Relaxed structures from a DFT study of the reaction SiCl4(g) → SiCl3* + Cl* (dissociative adsorption; SiCl3 goes to the Ge atom and Cl to the Si atom) at neighbouring atoms of two dimers in one row (bare Si and bare Ge) on otherwise H-covered Si(001)-2×1

They can include metastable forms and reference structures, such as a clean host or a free molecule. Learned potentials proposed many of the starting structures, and made any amorphous part.

A slab (Cl4GeH46Si112), relaxed in r2SCAN+rVV10 with the first 64 atoms held:
163
Lattice="15.3748 0 0 0 15.3748 0 0 0 27.5" pbc="T T F"
H 1.922 0.789 6
H 5.766 0.789 6
H 9.609 0.789 6
H 13.453 0.789 6
H 1.922 3.055 6
H 5.766 3.055 6
H 9.609 3.055 6
H 13.453 3.055 6
H 1.922 4.633 6
H 5.766 4.633 6
H 9.609 4.633 6
H 13.453 4.633 6
H 1.922 6.899 6
H 5.766 6.899 6
H 9.609 6.899 6
H 13.453 6.899 6
H 1.922 8.476 6
H 5.766 8.476 6
H 9.609 8.476 6
H 13.453 8.476 6
H 1.922 10.742 6
H 5.766 10.742 6
H 9.609 10.742 6
H 13.453 10.742 6
H 1.922 12.32 6
H 5.766 12.32 6
H 9.609 12.32 6
H 13.453 12.32 6
H 1.922 14.586 6
H 5.766 14.586 6
H 9.609 14.586 6
H 13.453 14.586 6
Si 1.922 1.922 6.968
Si 5.766 1.922 6.968
Si 9.609 1.922 6.968
Si 13.453 1.922 6.968
Si 1.922 5.766 6.968
Si 5.766 5.766 6.968
Si 9.609 5.766 6.968
Si 13.453 5.766 6.968
Si 1.922 9.609 6.968
Si 5.766 9.609 6.968
Si 9.609 9.609 6.968
Si 13.453 9.609 6.968
Si 1.922 13.453 6.968
Si 5.766 13.453 6.968
Si 9.609 13.453 6.968
Si 13.453 13.453 6.968
Si 0 1.922 8.327
Si 3.844 1.922 8.327
Si 7.687 1.922 8.327
Si 11.531 1.922 8.327
Si 0 5.766 8.327
Si 3.844 5.766 8.327
Si 7.687 5.766 8.327
Si 11.531 5.766 8.327
Si 0 9.609 8.327
Si 3.844 9.609 8.327
Si 7.687 9.609 8.327
Si 11.531 9.609 8.327
Si 0 13.453 8.327
Si 3.844 13.453 8.327
Si 7.687 13.453 8.327
Si 11.531 13.453 8.327
Si 3.881 0 9.686
Si 7.656 0 9.685
Si 11.567 0 9.682
Si 15.343 0 9.684
Si 3.871 3.843 9.679
Si 7.651 3.845 9.681
Si 11.568 3.846 9.682
Si 15.344 3.844 9.682
Si 3.878 7.688 9.683
Si 7.658 7.688 9.686
Si 11.57 7.688 9.681
Si 15.346 7.687 9.683
Si 3.872 11.533 9.681
Si 7.649 11.529 9.689
Si 11.552 11.524 9.697
Si 15.339 11.533 9.682
Si 1.924 -0.001 10.956
Si 1.922 3.844 10.96
Si 9.607 3.829 10.951
Si 1.925 7.69 10.96
Si 9.618 7.695 10.958
Si 1.918 11.537 10.955
Si 9.592 11.526 10.984
Si 9.614 15.358 10.953
Si 5.757 3.836 11.115
Si 13.457 3.839 11.122
Si 5.767 7.697 11.124
Si 13.459 7.693 11.124
Si 5.755 11.547 11.124
Si 13.453 11.539 11.124
Si 5.769 15.368 11.13
Si 13.455 15.371 11.123
Si 1.923 1.921 12.272
Si 9.616 1.908 12.264
Si 1.926 5.767 12.276
Si 9.63 5.766 12.261
Si 1.922 9.615 12.27
Si 9.622 9.587 12.324
Si 9.596 13.45 12.291
Si 1.924 13.455 12.276
Si 5.766 1.922 12.522
Si 13.455 1.918 12.523
Si 5.738 5.763 12.505
Si 13.469 5.764 12.514
Si 5.752 9.623 12.517
Si 13.464 9.619 12.521
Si 5.792 13.457 12.546
Si 13.443 13.456 12.533
Si 7.762 5.722 13.737
Si 0.11 1.919 13.765
Si 3.736 1.919 13.765
Si 7.802 1.917 13.751
Si 11.426 1.911 13.762
Si 0.114 5.767 13.768
Si 3.731 5.768 13.783
Si 11.447 5.759 13.757
Si 0.113 9.618 13.765
Si 3.73 9.621 13.766
Si 11.459 9.668 13.788
Si 7.741 9.781 13.809
Si 7.814 13.405 13.802
Si 11.413 13.438 13.775
Si 0.107 13.455 13.764
Si 3.744 13.455 13.763
Si 8.516 7.759 14.545
Si 10.872 7.711 14.941
Si 0.72 -0.001 14.986
Si 0.714 3.842 14.985
Si 3.121 3.837 14.987
Si 8.43 3.828 14.976
Si 10.832 3.841 14.978
Si 0.715 7.694 14.981
Si 3.122 7.702 14.986
Si 0.719 11.538 14.988
Si 3.128 11.541 14.99
Si 10.779 11.549 15.028
Si 3.128 15.373 14.986
Si 8.393 15.367 14.972
Si 10.803 15.369 14.983
Ge 8.289 11.573 15.357
H 0.184 0.003 16.38
H 3.663 0.004 16.38
H 7.869 0.027 16.371
H 11.34 0.01 16.376
H 0.18 3.844 16.379
H 3.646 3.826 16.385
H 7.88 3.82 16.359
H 11.355 3.851 16.377
H 0.182 7.692 16.377
H 3.64 7.72 16.385
H 11.203 7.676 16.394
H 0.18 11.532 16.38
H 3.665 11.532 16.383
H 11.46 11.546 16.359
Cl 5.8 5.764 17.434
Cl 7.194 8.759 17.568
Cl 9.012 6.074 18.157
Si 7.178 6.902 18.382
Cl 6.726 7.024 20.345

A slab (Cl4GeH46Si112), relaxed in r2SCAN+rVV10 with the first 64 atoms held:
163
Lattice="15.3748 0 0 0 15.3748 0 0 0 27.5" pbc="T T F"
H 1.922 0.789 6
H 5.766 0.789 6
H 9.609 0.789 6
H 13.453 0.789 6
H 1.922 3.055 6
H 5.766 3.055 6
H 9.609 3.055 6
H 13.453 3.055 6
H 1.922 4.633 6
H 5.766 4.633 6
H 9.609 4.633 6
H 13.453 4.633 6
H 1.922 6.899 6
H 5.766 6.899 6
H 9.609 6.899 6
H 13.453 6.899 6
H 1.922 8.476 6
H 5.766 8.476 6
H 9.609 8.476 6
H 13.453 8.476 6
H 1.922 10.742 6
H 5.766 10.742 6
H 9.609 10.742 6
H 13.453 10.742 6
H 1.922 12.32 6
H 5.766 12.32 6
H 9.609 12.32 6
H 13.453 12.32 6
H 1.922 14.586 6
H 5.766 14.586 6
H 9.609 14.586 6
H 13.453 14.586 6
Si 1.922 1.922 6.968
Si 5.766 1.922 6.968
Si 9.609 1.922 6.968
Si 13.453 1.922 6.968
Si 1.922 5.766 6.968
Si 5.766 5.766 6.968
Si 9.609 5.766 6.968
Si 13.453 5.766 6.968
Si 1.922 9.609 6.968
Si 5.766 9.609 6.968
Si 9.609 9.609 6.968
Si 13.453 9.609 6.968
Si 1.922 13.453 6.968
Si 5.766 13.453 6.968
Si 9.609 13.453 6.968
Si 13.453 13.453 6.968
Si 0 1.922 8.327
Si 3.844 1.922 8.327
Si 7.687 1.922 8.327
Si 11.531 1.922 8.327
Si 0 5.766 8.327
Si 3.844 5.766 8.327
Si 7.687 5.766 8.327
Si 11.531 5.766 8.327
Si 0 9.609 8.327
Si 3.844 9.609 8.327
Si 7.687 9.609 8.327
Si 11.531 9.609 8.327
Si 0 13.453 8.327
Si 3.844 13.453 8.327
Si 7.687 13.453 8.327
Si 11.531 13.453 8.327
Si 3.88 0.001 9.685
Si 7.656 0 9.685
Si 11.567 0.001 9.681
Si 15.343 0.001 9.683
Si 3.87 3.842 9.677
Si 7.652 3.843 9.679
Si 11.572 3.843 9.677
Si 15.345 3.843 9.68
Si 3.878 7.69 9.683
Si 7.66 7.69 9.687
Si 11.571 7.69 9.681
Si 15.346 7.689 9.683
Si 3.872 11.533 9.683
Si 7.649 11.527 9.692
Si 11.546 11.521 9.702
Si 15.337 11.532 9.684
Si 9.613 3.821 10.94
Si 1.923 0 10.956
Si 1.922 3.843 10.957
Si 1.925 7.692 10.96
Si 9.619 7.697 10.959
Si 1.918 11.534 10.958
Si 9.586 11.514 10.997
Si 9.614 15.358 10.953
Si 5.757 3.836 11.11
Si 13.459 3.839 11.12
Si 5.768 7.704 11.125
Si 13.459 7.694 11.124
Si 5.754 11.547 11.128
Si 13.45 11.538 11.128
Si 5.768 15.371 11.129
Si 13.455 15.373 11.123
Si 9.64 5.756 12.236
Si 1.924 1.921 12.273
Si 9.613 1.91 12.267
Si 1.924 5.766 12.27
Si 1.924 9.614 12.277
Si 9.598 13.45 12.289
Si 1.923 13.455 12.276
Si 9.612 9.573 12.353
Si 5.766 1.925 12.523
Si 13.455 1.92 12.525
Si 5.739 5.765 12.491
Si 13.472 5.764 12.511
Si 5.754 9.626 12.53
Si 13.461 9.617 12.527
Si 5.79 13.461 12.543
Si 13.442 13.458 12.533
Si 7.775 5.737 13.695
Si 11.446 5.758 13.744
Si 0.111 1.921 13.766
Si 3.737 1.921 13.766
Si 7.8 1.933 13.758
Si 11.424 1.914 13.763
Si 0.116 5.765 13.766
Si 3.732 5.765 13.768
Si 0.112 9.615 13.769
Si 3.731 9.618 13.778
Si 11.459 9.664 13.806
Si 7.814 13.424 13.792
Si 11.414 13.441 13.775
Si 0.105 13.457 13.763
Si 3.743 13.457 13.761
Si 7.726 9.802 13.853
Si 8.514 7.766 14.538
Si 10.866 7.698 14.943
Si 0.72 0 14.986
Si 3.128 -0.001 14.985
Si 8.392 0.005 14.971
Si 0.72 3.843 14.986
Si 3.129 3.842 14.986
Si 10.831 3.848 14.974
Si 8.427 3.86 14.968
Si 0.718 7.69 14.983
Si 3.126 7.687 14.987
Si 0.714 11.539 14.987
Si 3.121 11.545 14.989
Si 10.779 11.556 15.032
Si 10.802 15.372 14.983
Ge 8.292 11.617 15.368
H 0.184 0.003 16.38
H 3.663 0.002 16.379
H 7.867 0.027 16.37
H 11.339 0.012 16.376
H 0.185 3.847 16.379
H 3.666 3.848 16.379
H 7.871 3.889 16.352
H 11.354 3.863 16.373
H 11.186 7.629 16.399
H 0.185 7.684 16.378
H 3.649 7.667 16.384
H 0.178 11.536 16.381
H 3.647 11.554 16.387
H 11.457 11.555 16.366
Cl 7.159 6.706 17.436
Cl 5.758 9.689 17.598
Cl 8.993 9.325 18.229
Si 7.162 8.493 18.413
Cl 6.748 8.17 20.362

A slab (Cl4GeH46Si112), relaxed in r2SCAN+rVV10 with the first 64 atoms held:
163
Lattice="15.3748 0 0 0 15.3748 0 0 0 27.5" pbc="T T F"
H 1.922 0.789 6
H 5.766 0.789 6
H 9.609 0.789 6
H 13.453 0.789 6
H 1.922 3.055 6
H 5.766 3.055 6
H 9.609 3.055 6
H 13.453 3.055 6
H 1.922 4.633 6
H 5.766 4.633 6
H 9.609 4.633 6
H 13.453 4.633 6
H 1.922 6.899 6
H 5.766 6.899 6
H 9.609 6.899 6
H 13.453 6.899 6
H 1.922 8.476 6
H 5.766 8.476 6
H 9.609 8.476 6
H 13.453 8.476 6
H 1.922 10.742 6
H 5.766 10.742 6
H 9.609 10.742 6
H 13.453 10.742 6
H 1.922 12.32 6
H 5.766 12.32 6
H 9.609 12.32 6
H 13.453 12.32 6
H 1.922 14.586 6
H 5.766 14.586 6
H 9.609 14.586 6
H 13.453 14.586 6
Si 1.922 1.922 6.968
Si 5.766 1.922 6.968
Si 9.609 1.922 6.968
Si 13.453 1.922 6.968
Si 1.922 5.766 6.968
Si 5.766 5.766 6.968
Si 9.609 5.766 6.968
Si 13.453 5.766 6.968
Si 1.922 9.609 6.968
Si 5.766 9.609 6.968
Si 9.609 9.609 6.968
Si 13.453 9.609 6.968
Si 1.922 13.453 6.968
Si 5.766 13.453 6.968
Si 9.609 13.453 6.968
Si 13.453 13.453 6.968
Si 0 1.922 8.327
Si 3.844 1.922 8.327
Si 7.687 1.922 8.327
Si 11.531 1.922 8.327
Si 0 5.766 8.327
Si 3.844 5.766 8.327
Si 7.687 5.766 8.327
Si 11.531 5.766 8.327
Si 0 9.609 8.327
Si 3.844 9.609 8.327
Si 7.687 9.609 8.327
Si 11.531 9.609 8.327
Si 0 13.453 8.327
Si 3.844 13.453 8.327
Si 7.687 13.453 8.327
Si 11.531 13.453 8.327
Si 3.875 0.001 9.682
Si 7.656 0 9.684
Si 11.567 0.001 9.681
Si 15.344 0.001 9.682
Si 3.875 3.843 9.682
Si 7.655 3.844 9.684
Si 11.568 3.843 9.681
Si 15.343 3.843 9.683
Si 3.874 7.687 9.682
Si 7.656 7.689 9.687
Si 11.56 7.689 9.687
Si 15.342 7.687 9.682
Si 3.876 11.531 9.684
Si 7.656 11.53 9.687
Si 11.56 11.53 9.689
Si 15.341 11.531 9.684
Si 1.922 0 10.958
Si 9.613 0.002 10.954
Si 1.922 3.843 10.958
Si 9.613 3.842 10.953
Si 1.921 7.687 10.958
Si 9.606 7.693 10.971
Si 1.921 11.531 10.958
Si 9.605 11.528 10.972
Si 5.763 0.003 11.121
Si 13.456 0.003 11.121
Si 5.764 3.842 11.122
Si 13.455 3.842 11.125
Si 5.762 7.684 11.122
Si 13.454 7.684 11.122
Si 5.765 11.531 11.126
Si 13.453 11.532 11.126
Si 1.922 1.922 12.274
Si 9.613 1.923 12.27
Si 1.921 5.765 12.274
Si 9.613 5.764 12.272
Si 1.919 9.609 12.273
Si 9.613 9.611 12.308
Si 1.922 13.453 12.274
Si 9.615 13.456 12.276
Si 5.764 1.922 12.525
Si 13.453 1.921 12.527
Si 5.758 5.763 12.522
Si 13.455 5.763 12.525
Si 5.749 9.605 12.523
Si 13.459 9.605 12.522
Si 5.758 13.457 12.521
Si 13.456 13.46 12.521
Si 7.786 13.486 13.75
Si 0.109 1.921 13.767
Si 3.735 1.922 13.768
Si 7.798 1.926 13.759
Si 11.422 1.921 13.767
Si 7.788 5.746 13.756
Si 0.109 5.764 13.768
Si 3.732 5.765 13.769
Si 11.426 5.762 13.766
Si 0.108 9.607 13.767
Si 3.727 9.608 13.771
Si 7.76 9.584 13.781
Si 11.445 9.606 13.779
Si 0.108 13.456 13.765
Si 3.733 13.454 13.77
Si 11.432 13.46 13.766
Si 8.422 7.666 14.925
Si 0.717 0 14.988
Si 3.126 0.001 14.989
Si 8.401 0.014 14.985
Si 10.809 0.001 14.99
Si 0.717 3.843 14.987
Si 3.125 3.843 14.988
Si 8.405 3.838 14.985
Si 10.813 3.842 14.986
Si 0.716 7.686 14.988
Si 3.124 7.685 14.99
Si 10.82 7.683 14.985
Si 0.71 11.532 14.983
Si 3.118 11.532 14.985
Ge 8.417 11.54 14.982
Si 10.868 11.535 14.985
H 0.181 -0.001 16.381
H 3.662 0 16.383
H 7.853 0.017 16.373
H 11.342 0.002 16.385
H 0.181 3.843 16.381
H 3.661 3.844 16.382
H 7.865 3.838 16.377
H 11.347 3.843 16.381
H 0.179 7.686 16.381
H 3.66 7.688 16.384
H 11.337 7.672 16.386
H 0.177 11.532 16.378
H 3.637 11.531 16.384
H 11.397 11.543 16.38
Cl 6.202 11.563 18.021
Cl 8.958 9.732 18.171
Cl 9.148 13.037 18.368
Si 8.044 11.409 18.846
Cl 7.864 11.299 20.857
